Relaxed point defects in InGa4Sb5 (Imm2)

Each is one defect in a periodic cell, named by the atoms that it adds and removes. Nearby atoms may have rearranged, and its site needn't be the most stable one. Unless it was free, the lattice is the bulk crystal's, which may come from another functional.

One Sb vacancy (Ga20In5Sb24, charge -3), loosely relaxed in r2SCAN:
49
Lattice="0 8.7837 -6.2192 10.9886 2.1959 -3.1096 0 -4.3918 -12.4384" pbc="T T T"
Sb 10.977 4.701 -20.089
Ga 4.454 4.465 -18.669
Ga 8.781 4.369 -18.585
Sb 4.423 2.222 -17.151
Sb 8.796 2.153 -17.061
Sb 8.638 6.578 -17.124
Ga 6.587 2.135 -15.55
Ga 6.484 6.557 -15.569
Ga 2.252 2.285 -15.549
In 10.8 -1.407 -15.239
Sb 2.346 0.046 -14.066
Sb 2.264 4.544 -14.142
Sb 6.745 -0.034 -13.971
Sb 6.579 4.365 -14.009
Sb 10.987 8.72 -13.873
Ga 9.345 -0.286 -12.781
Ga 4.518 -0.04 -12.486
In 0.014 4.204 -12.451
Ga 4.379 4.405 -12.478
Ga 8.774 4.281 -12.441
Ga 8.744 8.784 -12.441
In 0.207 -0.672 -12.264
Sb 8.724 1.985 -11.077
Sb 8.683 6.544 -10.961
Sb 4.255 -2.169 -10.864
Sb 4.368 2.189 -10.945
Sb 4.367 6.606 -10.9
Sb 0.019 1.884 -10.794
Ga 1.607 -2.023 -9.695
Ga 6.597 2.143 -9.432
In 10.973 2.23 -9.353
Ga 6.548 6.592 -9.353
Ga 2.231 2.171 -9.297
Ga 2.218 6.692 -9.269
In 10.979 6.762 -9.28
Sb 6.61 4.366 -7.868
Sb 2.309 -0.05 -7.845
Sb 6.581 -0.014 -7.818
Sb 2.296 4.425 -7.83
Sb 6.621 8.788 -7.803
Sb 2.21 8.877 -7.703
Sb 10.981 4.453 -7.616
Ga 4.455 4.404 -6.257
Ga 4.425 0.003 -6.243
Ga 8.708 4.403 -6.205
Sb 4.391 2.195 -4.729
Sb 8.702 2.2 -4.696
Ga 2.283 2.223 -3.103
Ga 6.549 2.227 -3.137

One Sb vacancy (Ga20In5Sb24, charge -1), relaxed in r2SCAN:
49
Lattice="0 8.7837 -6.2192 10.9886 2.1959 -3.1096 0 -4.3918 -12.4384" pbc="T T T"
Sb 10.967 4.63 -20.119
Ga 4.425 4.403 -18.671
Ga 8.772 4.268 -18.644
Sb 8.719 6.521 -17.177
Sb 4.369 2.177 -17.143
Sb 8.941 2.146 -16.992
Ga 6.628 2.245 -15.699
Ga 6.577 6.623 -15.575
In 10.863 -1.678 -15.47
Ga 2.192 2.216 -15.512
Sb 6.541 0.025 -14.157
Sb 2.288 4.557 -14.217
Sb 6.602 4.405 -14.077
Sb 2.171 -0.048 -13.923
Ga 4.434 0.01 -12.51
In 0.09 4.218 -12.476
Ga 8.78 4.386 -12.513
Ga 4.402 4.461 -12.542
Ga 8.736 8.783 -12.473
Ga 8.458 -0.026 -12.367
In 0.411 -1.038 -11.637
Sb 4.358 2.234 -10.992
Sb 8.712 2.207 -10.959
Sb 8.676 6.576 -10.977
Sb 4.449 -2.163 -10.944
Sb 4.378 6.615 -10.937
Sb 0.015 1.848 -10.834
Sb 0.004 6.491 -10.764
Ga 2.112 -1.938 -9.618
Ga 6.512 2.208 -9.398
Ga 6.54 6.578 -9.381
Ga 2.215 2.221 -9.347
Ga 2.236 6.64 -9.307
In 10.981 6.714 -9.319
Sb 2.371 0.041 -7.822
Sb 6.59 0.03 -7.841
Sb 2.306 4.415 -7.838
Sb 6.606 4.399 -7.847
Sb 6.59 8.737 -7.8
Sb 2.255 8.848 -7.792
Sb 10.976 4.437 -7.628
Ga 4.452 4.392 -6.26
In 0.059 -0.006 -6.211
Ga 4.464 0.03 -6.22
Ga 8.714 4.455 -6.193
Sb 8.657 2.193 -4.761
Sb 4.395 2.215 -4.707
Ga 6.556 2.144 -3.147
Ga 2.264 2.239 -3.106

One Sb vacancy (Ga20In5Sb24, charge -2, atomic moments summing to 0.5 μB), loosely relaxed in r2SCAN:
49
Lattice="0 8.7837 -6.2192 10.9886 2.1959 -3.1096 0 -4.3918 -12.4384" pbc="T T T"
Ga 4.45 4.419 -18.71
Ga 8.781 4.331 -18.622
Sb 4.385 2.216 -17.171
Sb 8.718 6.644 -17.248
Sb 8.939 2.183 -16.989
Sb 0.005 2.414 -16.999
Ga 6.622 2.225 -15.694
In 10.965 -1.801 -15.557
Ga 6.589 6.626 -15.624
Ga 2.245 2.173 -15.528
Sb 2.295 4.48 -14.165
Sb 6.528 0.056 -14.095
Sb 6.611 4.415 -14.089
Sb 10.971 3.92 -13.961
Sb 2.04 0.023 -13.904
Ga 4.344 0.03 -12.57
Ga 8.744 0.096 -12.614
In 0.031 4.148 -12.483
Ga 4.428 4.431 -12.538
Ga 8.782 4.369 -12.489
Ga 8.75 8.809 -12.484
Sb 4.439 -2.146 -10.981
Sb 4.35 2.224 -10.979
Sb 4.401 6.616 -10.962
Sb 8.689 6.593 -10.995
In 0 -1.447 -10.944
Sb 8.637 2.2 -10.934
Sb 0.011 6.474 -10.799
Ga 2.197 -2.038 -9.519
Ga 2.181 2.203 -9.382
Ga 6.49 2.236 -9.363
Ga 2.256 6.627 -9.352
Ga 6.558 6.61 -9.396
Sb 2.306 4.411 -7.864
Sb 2.316 8.861 -7.875
Sb 2.371 0.038 -7.821
Sb 6.587 0.033 -7.843
Sb 6.599 4.438 -7.845
Sb 6.631 8.779 -7.824
In 0.017 -0.011 -6.252
Ga 4.451 4.426 -6.269
Ga 4.464 0.058 -6.215
In 0 4.516 -6.218
Ga 8.729 4.509 -6.21
Sb 8.669 2.24 -4.775
Sb 4.414 2.252 -4.703
Sb 0.002 2.228 -4.542
Ga 6.573 2.221 -3.131
Ga 2.267 2.336 -3.1

One Sb vacancy (Ga20In5Sb24, charge -4, atomic moments summing to 0.5 μB), relaxed in r2SCAN:
49
Lattice="0 8.7837 -6.2192 10.9886 2.1959 -3.1096 0 -4.3918 -12.4384" pbc="T T T"
Sb 10.981 4.616 -20.086
Ga 4.448 4.459 -18.689
Ga 8.779 4.374 -18.59
Sb 8.66 6.64 -17.199
Sb 4.403 2.226 -17.147
Sb 8.796 2.173 -17.054
Ga 6.578 2.131 -15.566
In 10.987 6.45 -15.585
Ga 6.52 6.555 -15.612
Ga 2.242 2.239 -15.526
In 10.906 -1.459 -15.13
Sb 2.272 4.519 -14.146
Sb 2.292 0.034 -14.003
Sb 6.741 -0.027 -13.979
Sb 6.586 4.364 -14.027
Sb 10.98 8.735 -13.874
Ga 9.418 -0.136 -12.849
Ga 4.509 -0.047 -12.5
Ga 4.384 4.371 -12.494
Ga 8.767 4.311 -12.436
Ga 8.733 8.812 -12.434
In 0.125 -0.664 -12.115
Sb 8.696 2.034 -11.048
Sb 8.678 6.564 -10.956
Sb 4.272 -2.18 -10.875
Sb 4.37 2.174 -10.935
Sb 4.373 6.589 -10.928
Sb 0.001 1.979 -10.795
Ga 1.581 -2.125 -9.771
Ga 6.584 2.171 -9.404
In 10.975 2.226 -9.363
Ga 6.542 6.594 -9.351
Ga 2.217 2.172 -9.306
Ga 2.232 6.675 -9.293
In 10.98 6.712 -9.278
Sb 2.283 -0.091 -7.9
Sb 6.579 -0.018 -7.827
Sb 2.296 4.417 -7.829
Sb 6.609 4.378 -7.834
Sb 6.622 8.792 -7.815
Sb 2.209 8.843 -7.72
Ga 4.399 -0.002 -6.274
Ga 4.449 4.41 -6.244
Ga 8.725 4.403 -6.172
Sb 4.39 2.188 -4.728
Sb 8.763 2.201 -4.654
Sb 0.001 2.233 -4.497
Ga 6.569 2.235 -3.152
Ga 2.286 2.227 -3.073

One Ga vacancy (Ga19In5Sb25, charge -3), relaxed in r2SCAN:
49
Lattice="0 8.7837 -6.2192 10.9886 2.1959 -3.1096 0 -4.3918 -12.4384" pbc="T T T"
Sb 10.737 4.402 -19.836
Ga 4.568 4.378 -18.756
Sb 8.639 2.42 -17.328
Sb 8.638 6.349 -17.343
Sb 4.441 2.213 -17.141
Ga 2.191 2.19 -15.697
Ga 6.653 2.138 -15.609
In 10.873 2.159 -15.634
Ga 6.646 6.603 -15.627
In 10.87 6.598 -15.642
Sb 2.3 0.034 -14.054
Sb 2.293 4.351 -14.063
Sb 6.598 4.379 -14.076
Sb 6.614 -0.03 -14.032
Sb 10.968 -0.013 -13.852
Sb 10.975 4.382 -13.886
Sb 10.981 8.766 -13.846
Ga 4.451 -0.043 -12.475
Ga 4.449 4.392 -12.492
Ga 8.734 -0.094 -12.364
Ga 8.729 4.413 -12.449
Ga 8.732 8.801 -12.408
Sb 8.663 2.193 -10.953
Sb 4.411 -2.233 -10.922
Sb 4.394 2.182 -10.946
Sb 4.409 6.579 -10.941
Sb 8.672 6.592 -10.897
Ga 2.252 -2.22 -9.35
Ga 2.243 2.208 -9.352
Ga 6.544 2.212 -9.338
In 10.978 2.223 -9.315
Ga 2.27 6.607 -9.341
Ga 6.529 6.701 -9.283
Sb 2.313 0 -7.836
Sb 6.596 -0.007 -7.821
Sb 2.317 4.401 -7.823
Sb 6.629 4.417 -7.817
Sb 2.334 8.79 -7.801
Sb 6.862 8.78 -7.659
Sb 10.963 4.434 -7.608
Ga 4.452 0.017 -6.231
Ga 4.477 4.414 -6.24
In 0.023 4.545 -6.143
Ga 8.734 4.461 -6.107
In 0.03 8.657 -6.145
Sb 4.407 2.214 -4.699
Sb 8.675 2.203 -4.672
Ga 6.535 2.089 -3.058
Ga 2.253 2.208 -3.108

One Ga vacancy (Ga19In5Sb25, charge -2, atomic moments summing to 0.5 μB), relaxed in r2SCAN:
49
Lattice="0 8.7837 -6.2192 10.9886 2.1959 -3.1096 0 -4.3918 -12.4384" pbc="T T T"
Sb 10.77 4.384 -19.813
Ga 4.514 4.382 -18.737
In 0.008 4.299 -18.567
Sb 8.643 6.407 -17.355
Sb 8.653 2.349 -17.339
Sb 4.404 2.198 -17.163
In 10.888 6.596 -15.653
Ga 2.211 2.201 -15.649
Ga 6.591 2.203 -15.627
In 10.913 2.197 -15.636
Ga 6.621 6.601 -15.639
Sb 2.318 0.024 -14.056
Sb 6.631 0.007 -14.063
Sb 2.308 4.384 -14.064
Sb 6.601 4.405 -14.066
Sb 10.963 0.017 -13.856
Sb 10.975 4.401 -13.877
Sb 10.978 8.759 -13.857
Ga 4.464 -0.004 -12.481
Ga 4.448 4.407 -12.476
Ga 8.731 -0.041 -12.38
Ga 8.734 4.405 -12.446
Ga 8.736 8.787 -12.428
Sb 4.406 -2.208 -10.941
Sb 4.392 2.199 -10.94
Sb 8.666 2.201 -10.936
Sb 4.412 6.587 -10.916
Sb 8.679 6.591 -10.903
Ga 2.254 -2.191 -9.36
Ga 2.24 2.213 -9.343
Ga 6.541 2.2 -9.343
Ga 2.256 6.582 -9.34
Ga 6.547 6.66 -9.278
Sb 2.32 0.006 -7.833
Sb 6.607 -0.015 -7.834
Sb 2.314 4.396 -7.8
Sb 6.609 4.383 -7.814
Sb 2.312 8.759 -7.801
Sb 10.987 4.401 -7.616
Sb 6.8 8.761 -7.641
In 0 0.012 -6.218
Ga 4.461 -0.007 -6.239
Ga 4.473 4.377 -6.222
Ga 8.74 4.417 -6.167
In 0.012 4.516 -6.131
Sb 4.418 2.166 -4.677
Sb 8.689 2.19 -4.682
Ga 6.569 2.112 -3.054
Ga 2.254 2.191 -3.092

One In vacancy (Ga20In4Sb25, charge -3), relaxed in r2SCAN:
49
Lattice="0 8.7837 -6.2192 10.9886 2.1959 -3.1096 0 -4.3918 -12.4384" pbc="T T T"
Ga 4.454 4.398 -18.679
Ga 8.733 4.516 -18.572
Sb 4.385 2.198 -17.135
Sb 8.7 2.222 -17.144
Sb 0.003 2.191 -16.915
Sb 8.97 6.588 -16.922
Ga 6.562 2.207 -15.559
Ga 6.643 6.572 -15.65
Ga 2.275 2.33 -15.468
Sb 10.959 4.778 -14.061
Sb 10.979 8.385 -14.079
Sb 2.287 0.042 -14.031
Sb 6.617 -0.006 -14.022
Sb 6.612 4.406 -14.027
Sb 10.987 0.043 -13.805
Sb 2.03 4.405 -13.829
Ga 4.367 4.383 -12.566
Ga 4.442 -0.002 -12.455
Ga 8.844 4.365 -12.51
Ga 8.855 8.772 -12.535
In 0.001 -4.364 -12.411
Ga 8.738 -0.111 -12.35
In 0.002 0.147 -12.318
Sb 8.651 6.576 -10.968
Sb 4.395 -2.201 -10.906
Sb 4.361 2.212 -10.937
Sb 8.689 2.184 -10.948
Sb 4.356 6.559 -10.939
Ga 2.119 2.172 -9.424
Ga 6.537 2.162 -9.377
Ga 2.123 6.589 -9.425
Ga 6.528 6.593 -9.365
Ga 2.273 -2.305 -9.26
In 10.983 6.59 -9.35
Sb 2.28 -0.011 -7.851
Sb 2.31 4.381 -7.872
Sb 6.606 -0.031 -7.82
Sb 6.588 4.378 -7.829
Sb 2.306 8.766 -7.84
Sb 6.614 8.783 -7.81
Sb 10.983 4.348 -7.644
Ga 4.43 -0.022 -6.267
Ga 4.426 4.4 -6.249
Ga 8.736 4.407 -6.213
In 0 -0.169 -6.147
Sb 4.379 2.189 -4.72
Sb 8.679 2.172 -4.741
Ga 2.245 2.219 -3.089
Ga 6.545 2.195 -3.136

One In vacancy (Ga20In4Sb25, charge -2, atomic moments summing to 0.5 μB), relaxed in r2SCAN:
49
Lattice="0 8.7837 -6.2192 10.9886 2.1959 -3.1096 0 -4.3918 -12.4384" pbc="T T T"
Ga 4.452 4.378 -18.694
Ga 8.729 4.489 -18.607
Sb 8.676 2.21 -17.171
Sb 4.396 2.216 -17.112
Sb 8.945 6.562 -16.963
Sb 0.006 2.197 -16.931
Ga 6.634 6.565 -15.658
In 10.984 -2.143 -15.526
Ga 6.572 2.19 -15.544
Ga 2.267 2.335 -15.476
In 10.983 2.401 -15.513
Sb 2.31 0.046 -14.05
Sb 6.625 -0.035 -14.032
Sb 6.582 4.404 -14.04
Sb 10.974 8.321 -13.995
Sb 2.057 4.442 -13.869
Sb 10.95 4.805 -13.95
Ga 4.454 -0.012 -12.462
Ga 4.364 4.404 -12.547
Ga 8.77 4.394 -12.469
Ga 8.787 8.72 -12.5
Ga 8.756 -0.112 -12.381
Sb 4.373 2.212 -10.954
Sb 8.671 2.167 -10.954
Sb 4.408 -2.219 -10.942
Sb 4.362 6.583 -10.939
Sb 8.63 6.568 -10.91
Sb 0.014 -2.09 -10.72
Ga 2.188 2.237 -9.384
Ga 6.531 2.186 -9.36
Ga 2.165 6.571 -9.391
Ga 2.298 -2.274 -9.305
Ga 6.507 6.6 -9.33
In 10.985 6.567 -9.329
Sb 2.289 0 -7.88
Sb 6.588 -0.029 -7.843
Sb 2.331 4.402 -7.814
Sb 6.577 4.39 -7.81
Sb 2.297 8.764 -7.844
Sb 6.605 8.793 -7.812
Ga 4.431 0.001 -6.266
In 0.006 -0.225 -6.206
Ga 4.444 4.411 -6.202
Ga 8.742 4.386 -6.227
Sb 8.689 2.156 -4.756
Sb 4.383 2.193 -4.713
Sb 0.004 2.086 -4.541
Ga 6.551 2.176 -3.156
Ga 2.249 2.211 -3.094

One interstitial Sb atom (Ga20In5Sb26, charge +1), relaxed in r2SCAN:
51
Lattice="0 8.7837 -6.2192 10.9886 2.1959 -3.1096 0 -4.3918 -12.4384" pbc="T T T"
Sb 10.976 4.39 -20.111
Ga 8.656 4.222 -18.865
Ga 4.46 4.448 -18.655
Sb 8.287 6.531 -17.63
Sb 4.402 2.189 -17.247
Sb 8.63 2.216 -17.163
In 10.908 6.566 -16.732
Ga 2.295 2.115 -15.68
Ga 6.473 2.257 -15.617
In 10.978 2.32 -15.618
In 10.973 -2.137 -15.54
Ga 6.648 6.586 -15.485
Sb 2.535 4.381 -14.302
Sb 9.823 6.686 -14.268
Sb 2.331 0.02 -14.051
Sb 6.493 0.105 -14.09
Sb 6.605 4.354 -13.978
Sb 10.978 4.252 -13.556
Ga 8.663 0.095 -12.594
Ga 4.447 0.028 -12.427
Ga 4.43 4.36 -12.416
Ga 8.663 4.224 -12.24
Ga 8.645 8.919 -12.166
Sb 4.476 -2.154 -10.911
Sb 4.357 2.181 -10.876
Sb 4.344 6.543 -10.922
Sb 8.616 6.549 -10.884
Sb -0.001 -2.09 -10.761
Sb 8.601 2.03 -10.795
Sb 0.034 6.813 -10.276
Ga 2.303 -2.101 -9.429
Ga 6.467 6.498 -9.368
Ga 6.475 2.128 -9.256
In 10.983 2.087 -9.284
In 10.951 6.552 -9.325
Ga 2.323 2.204 -9.199
Ga 2.399 6.591 -9.144
Sb 6.498 8.709 -7.906
Sb 2.331 -0.032 -7.766
Sb 6.592 4.345 -7.809
Sb 2.335 8.853 -7.762
Sb 6.61 -0.014 -7.71
Sb 2.337 4.376 -7.716
Sb 10.958 4.349 -7.606
Ga 4.455 -0.026 -6.173
Ga 4.502 4.339 -6.213
Ga 8.715 4.398 -6.201
Sb 4.371 2.179 -4.673
Sb 8.567 2.334 -4.546
Ga 2.228 2.21 -3.113
Ga 6.44 2.233 -3.025

One interstitial Sb atom (Ga20In5Sb26, charge +3), relaxed in r2SCAN:
51
Lattice="0 8.7837 -6.2192 10.9886 2.1959 -3.1096 0 -4.3918 -12.4384" pbc="T T T"
Sb 10.975 4.412 -20.074
Ga 4.444 4.336 -18.726
Ga 8.738 4.315 -18.676
Sb 4.398 2.169 -17.182
Sb 8.657 2.17 -17.166
Sb 8.683 6.554 -17.167
Ga 6.373 6.559 -15.663
Ga 2.263 2.133 -15.624
Ga 6.534 2.138 -15.614
In 10.974 2.187 -15.609
Sb 2.541 4.385 -14.209
Sb 2.31 0.002 -14.065
Sb 6.581 0.002 -14.024
Sb 6.58 4.328 -14.044
Sb 8.844 6.634 -14.012
Sb 10.978 0.039 -13.823
In 0.298 4.412 -12.64
Ga 4.435 0.025 -12.49
Ga 8.725 -0.013 -12.458
In 0.036 -4.353 -12.429
Ga 4.485 4.391 -12.404
Ga 8.715 4.208 -12.317
Ga 8.71 8.987 -12.293
Sb 4.302 -2.212 -11.06
Sb 4.357 2.175 -10.93
Sb 4.349 6.583 -10.929
Sb 8.667 6.576 -10.887
Sb 8.64 2.066 -10.84
Sb 0.001 2.189 -10.731
Sb 0.023 6.618 -10.69
Ga 2.26 -2.138 -9.375
Ga 6.486 2.211 -9.332
Ga 2.275 2.254 -9.3
Ga 2.29 6.562 -9.262
Ga 6.472 6.593 -9.344
Sb 2.327 0.023 -7.856
Sb 6.519 0.006 -7.805
Sb 2.354 4.393 -7.779
Sb 6.599 4.389 -7.836
Sb 2.305 8.799 -7.847
Sb 6.598 8.781 -7.823
In 0.023 0.021 -6.254
Ga 8.736 4.412 -6.27
Ga 4.396 0.001 -6.184
In 0.05 4.395 -6.208
Ga 4.499 4.371 -6.233
Sb 4.401 2.2 -4.703
Sb 8.655 2.353 -4.605
Sb 0.005 2.184 -4.514
Ga 2.263 2.204 -3.132
Ga 6.499 2.199 -3.093

One interstitial Sb atom (Ga20In5Sb26, charge -1), loosely relaxed in r2SCAN:
51
Lattice="0 8.7837 -6.2192 10.9886 2.1959 -3.1096 0 -4.3918 -12.4384" pbc="T T T"
Ga 8.852 4.196 -18.784
Ga 4.506 4.362 -18.631
Sb 8.724 6.345 -17.28
Sb 8.712 2.081 -17.183
Sb 4.438 2.148 -17.13
Sb 0.096 2.129 -17.045
Ga 6.592 2.09 -15.584
Ga 2.296 2.155 -15.56
Ga 6.593 6.287 -15.628
In 10.961 2.186 -15.485
Sb 6.647 -0.077 -14.067
Sb 2.318 4.365 -14.085
Sb 2.293 0.01 -13.962
Sb 6.618 4.22 -14.03
Sb 10.972 -0.079 -13.855
Sb 10.938 4.394 -13.807
Ga 4.504 -0.06 -12.486
In 0.004 4.362 -12.47
Ga 4.445 4.367 -12.528
Ga 8.739 -0.115 -12.404
Ga 8.723 4.252 -12.38
Ga 9.104 8.447 -12.375
Sb 4.288 2.174 -11.05
Sb 4.571 6.574 -11
Sb 4.426 -2.227 -10.906
Sb 8.562 2.079 -10.851
Sb 8.835 6.403 -10.804
Sb 0.335 6.5 -10.661
Ga 2.244 -2.251 -9.376
Ga 2.24 2.133 -9.359
Ga 6.315 2.483 -9.43
Ga 6.658 6.76 -9.379
In 10.905 2.086 -9.273
Ga 2.565 6.565 -9.307
Sb 7.892 -0.484 -8.47
Sb 2.168 -0.072 -7.866
Sb 2.459 4.322 -7.86
Sb 6.602 4.621 -7.88
Sb 2.386 8.714 -7.758
Sb 6.63 8.836 -7.808
Sb 6.208 1.218 -7.147
Ga 8.732 4.313 -6.296
Ga 4.172 0.004 -6.183
In 0.209 4.253 -6.191
Ga 4.521 4.342 -6.207
Sb 8.586 2.023 -4.903
Sb 4.277 2.203 -4.58
Sb 0.065 2.091 -4.444
Ga 6.544 2.163 -3.179
In 10.897 2.161 -3.226
Ga 2.235 2.179 -2.937

One interstitial Sb atom (Ga20In5Sb26, charge -3), loosely relaxed in r2SCAN:
51
Lattice="0 8.7837 -6.2192 10.9886 2.1959 -3.1096 0 -4.3918 -12.4384" pbc="T T T"
Sb 10.97 4.404 -20.049
Ga 4.484 4.446 -18.677
Ga 8.724 4.431 -18.657
Sb 4.311 2.308 -17.1
Sb 8.585 2.296 -17.094
Sb 8.763 6.54 -17.086
Ga 6.58 6.668 -15.6
Ga 6.433 2.235 -15.513
In 10.934 2.21 -15.527
Ga 2.202 2.332 -15.481
In 10.975 6.505 -15.332
Sb 6.562 -0.018 -14.095
Sb 6.58 4.507 -14.058
Sb 2.275 0.119 -13.998
Sb 2.254 4.519 -13.979
Sb 10.946 4.28 -13.663
Ga 4.443 0.127 -12.511
Ga 4.445 4.438 -12.478
Ga 8.751 8.95 -12.422
Ga 8.678 4.323 -12.295
Sb 7.693 1.722 -11.946
Ga 9.668 0.067 -11.729
Sb 4.506 -2.109 -11.019
Sb 8.702 6.735 -10.984
Sb 4.365 2.278 -10.892
Sb 4.445 6.624 -10.927
Sb 0.116 -2.255 -10.809
Sb 0.071 6.629 -10.627
Sb 9.179 3.371 -9.743
Ga 2.394 -2.16 -9.464
Ga 6.659 2.259 -9.41
Ga 6.609 6.618 -9.354
In 10.983 10.937 -9.406
Ga 2.259 2.262 -9.294
Ga 2.341 6.629 -9.288
In 10.965 6.519 -9.235
Sb 2.494 0.002 -7.909
Sb 6.678 0.082 -7.862
Sb 6.556 4.478 -7.752
Sb 6.599 8.81 -7.845
Sb 2.366 8.851 -7.831
Sb 2.305 4.446 -7.75
In 0.068 -0.839 -6.858
Ga 4.534 0.018 -6.268
Ga 4.438 4.511 -6.168
Ga 8.77 4.555 -6.192
Sb 4.358 2.217 -4.764
Sb 8.612 2.333 -4.713
Sb 0.046 2.085 -4.431
Ga 6.453 2.194 -3.181
Ga 2.282 2.326 -3.066

One interstitial Sb atom (Ga20In5Sb26, charge +2, atomic moments summing to 0.5 μB), loosely relaxed in r2SCAN:
51
Lattice="0 8.7837 -6.2192 10.9886 2.1959 -3.1096 0 -4.3918 -12.4384" pbc="T T T"
Sb 10.971 4.414 -20.085
Ga 8.663 4.28 -18.809
Ga 4.445 4.393 -18.673
Sb 8.535 6.505 -17.38
Sb 4.403 2.168 -17.212
Sb 8.608 2.202 -17.192
Ga 2.282 2.132 -15.658
In 10.954 2.213 -15.672
Ga 6.496 2.187 -15.589
Ga 6.537 6.577 -15.549
Sb 2.562 4.384 -14.241
Sb 2.322 0.005 -14.076
Sb 6.528 0.04 -14.023
Sb 6.605 4.351 -14.025
Sb 9.407 6.793 -14.022
In 0.124 4.052 -13.099
Ga 8.712 -0.001 -12.525
In 0.007 -4.338 -12.434
Ga 4.415 0.012 -12.443
Ga 4.496 4.37 -12.413
Ga 8.675 4.239 -12.312
Ga 8.657 9.004 -12.156
Sb 4.411 -2.19 -10.956
Sb 8.62 2.047 -10.857
Sb 4.374 2.178 -10.912
Sb 4.347 6.568 -10.945
Sb 8.642 6.571 -10.872
Sb 0.002 -2.117 -10.743
Sb 0.008 2.151 -10.663
Sb 0.027 6.824 -10.409
Ga 2.277 -2.12 -9.401
In 10.987 2.167 -9.36
Ga 6.457 6.542 -9.358
Ga 2.305 2.249 -9.288
Ga 6.494 2.156 -9.297
In 10.987 6.584 -9.305
Ga 2.365 6.573 -9.199
Sb 6.515 8.747 -7.879
Sb 2.324 0.014 -7.839
Sb 6.597 -0.006 -7.753
Sb 2.33 4.381 -7.754
Sb 6.585 4.36 -7.834
Sb 2.324 8.826 -7.802
Sb 10.966 4.363 -7.618
Ga 4.431 -0.004 -6.208
Ga 4.489 4.353 -6.236
Ga 8.711 4.411 -6.247
Sb 4.374 2.19 -4.706
Sb 8.581 2.397 -4.536
Ga 2.242 2.197 -3.136
Ga 6.427 2.23 -3.046

One interstitial Sb atom (Ga20In5Sb26, charge -2, atomic moments summing to 0.5 μB), loosely relaxed in r2SCAN:
51
Lattice="0 8.7837 -6.2192 10.9886 2.1959 -3.1096 0 -4.3918 -12.4384" pbc="T T T"
Ga 4.492 4.429 -18.671
Ga 8.732 4.433 -18.669
Sb 4.328 2.288 -17.1
Sb 8.619 2.3 -17.102
Sb 8.764 6.551 -17.097
Sb 0.001 2.193 -16.929
Ga 6.584 6.681 -15.625
Ga 6.462 2.198 -15.535
In 10.965 2.2 -15.536
Ga 2.223 2.304 -15.476
Sb 6.636 -0.032 -14.084
Sb 6.545 4.494 -14.107
Sb 2.305 0.083 -14.011
Sb 2.269 4.506 -13.998
Sb 10.965 4.292 -13.695
Ga 4.485 0.086 -12.53
Ga 4.444 4.441 -12.475
Ga 8.644 4.457 -12.429
Ga 8.776 8.941 -12.432
In 0.006 4.321 -12.255
Sb 7.637 1.83 -11.895
Ga 9.615 0.12 -11.7
Sb 4.49 -2.126 -11.015
Sb 8.718 6.736 -10.958
Sb 4.354 2.256 -10.919
Sb 4.445 6.616 -10.923
Sb 0.072 -2.245 -10.782
Sb 0.085 6.617 -10.635
Sb 9.089 3.435 -9.821
Ga 2.367 -2.163 -9.464
Ga 6.601 6.617 -9.353
In 10.983 10.935 -9.378
Ga 2.26 2.236 -9.277
Ga 6.53 2.317 -9.306
Ga 2.346 6.634 -9.278
Sb 2.481 -0.013 -7.893
Sb 6.679 0.073 -7.849
Sb 2.326 4.435 -7.768
Sb 2.362 8.84 -7.809
Sb 6.602 8.809 -7.84
Sb 6.577 4.51 -7.703
In 0.035 -0.772 -6.821
Ga 4.532 0.008 -6.259
Ga 4.428 4.481 -6.154
Ga 8.816 4.534 -6.167
In 0.021 4.316 -6.118
Sb 4.355 2.2 -4.754
Sb 8.617 2.307 -4.698
Sb 0.049 2.034 -4.466
Ga 6.453 2.193 -3.174
Ga 2.271 2.288 -3.07

One interstitial In atom (Ga20In6Sb25, charge +3), relaxed in r2SCAN:
51
Lattice="0 8.7837 -6.2192 10.9886 2.1959 -3.1096 0 -4.3918 -12.4384" pbc="T T T"
Sb 10.987 4.385 -20.025
Ga 4.46 4.369 -18.673
Ga 8.715 4.384 -18.679
Sb 4.398 2.193 -17.152
Sb 8.638 2.21 -17.156
Sb 8.607 6.559 -17.159
Ga 2.278 2.178 -15.574
Ga 6.529 2.2 -15.578
Ga 6.499 6.575 -15.557
Sb 6.563 0.007 -14.08
Sb 2.384 4.362 -14.064
Sb 6.586 4.384 -14.063
Sb 2.36 0.014 -14.039
Sb 10.982 -0.167 -13.941
Sb 10.986 4.53 -13.86
Sb 10.985 8.712 -13.803
In 0.009 4.54 -12.641
Ga 8.657 -0.065 -12.475
In 0.003 0.005 -12.529
Ga 4.479 -0.002 -12.451
Ga 4.493 4.399 -12.455
In 10.98 2.146 -12.365
Ga 8.662 4.486 -12.423
Ga 8.713 8.79 -12.429
Sb 4.414 -2.203 -10.973
Sb 4.413 2.2 -10.953
Sb 8.548 2.204 -10.897
Sb 4.401 6.549 -10.912
Sb 8.653 6.631 -10.89
Ga 2.33 -2.252 -9.367
Ga 2.334 2.282 -9.308
Ga 2.287 6.583 -9.337
Ga 6.529 6.601 -9.329
Ga 6.392 2.211 -9.192
Sb 2.364 8.783 -7.86
Sb 2.44 0.006 -7.782
Sb 6.587 -0.031 -7.808
Sb 2.335 4.432 -7.786
Sb 6.606 4.431 -7.788
Sb 6.583 8.781 -7.812
In 0.001 8.556 -6.418
In 0.005 4.409 -6.225
Ga 4.468 4.403 -6.224
Ga 8.747 4.411 -6.215
In 0.007 -0.001 -6.098
Ga 4.586 0.006 -6.076
Sb 4.393 2.235 -4.68
Sb 8.616 2.212 -4.739
Sb 0.008 2.236 -4.482
Ga 2.266 2.21 -3.099
Ga 6.532 2.18 -3.105
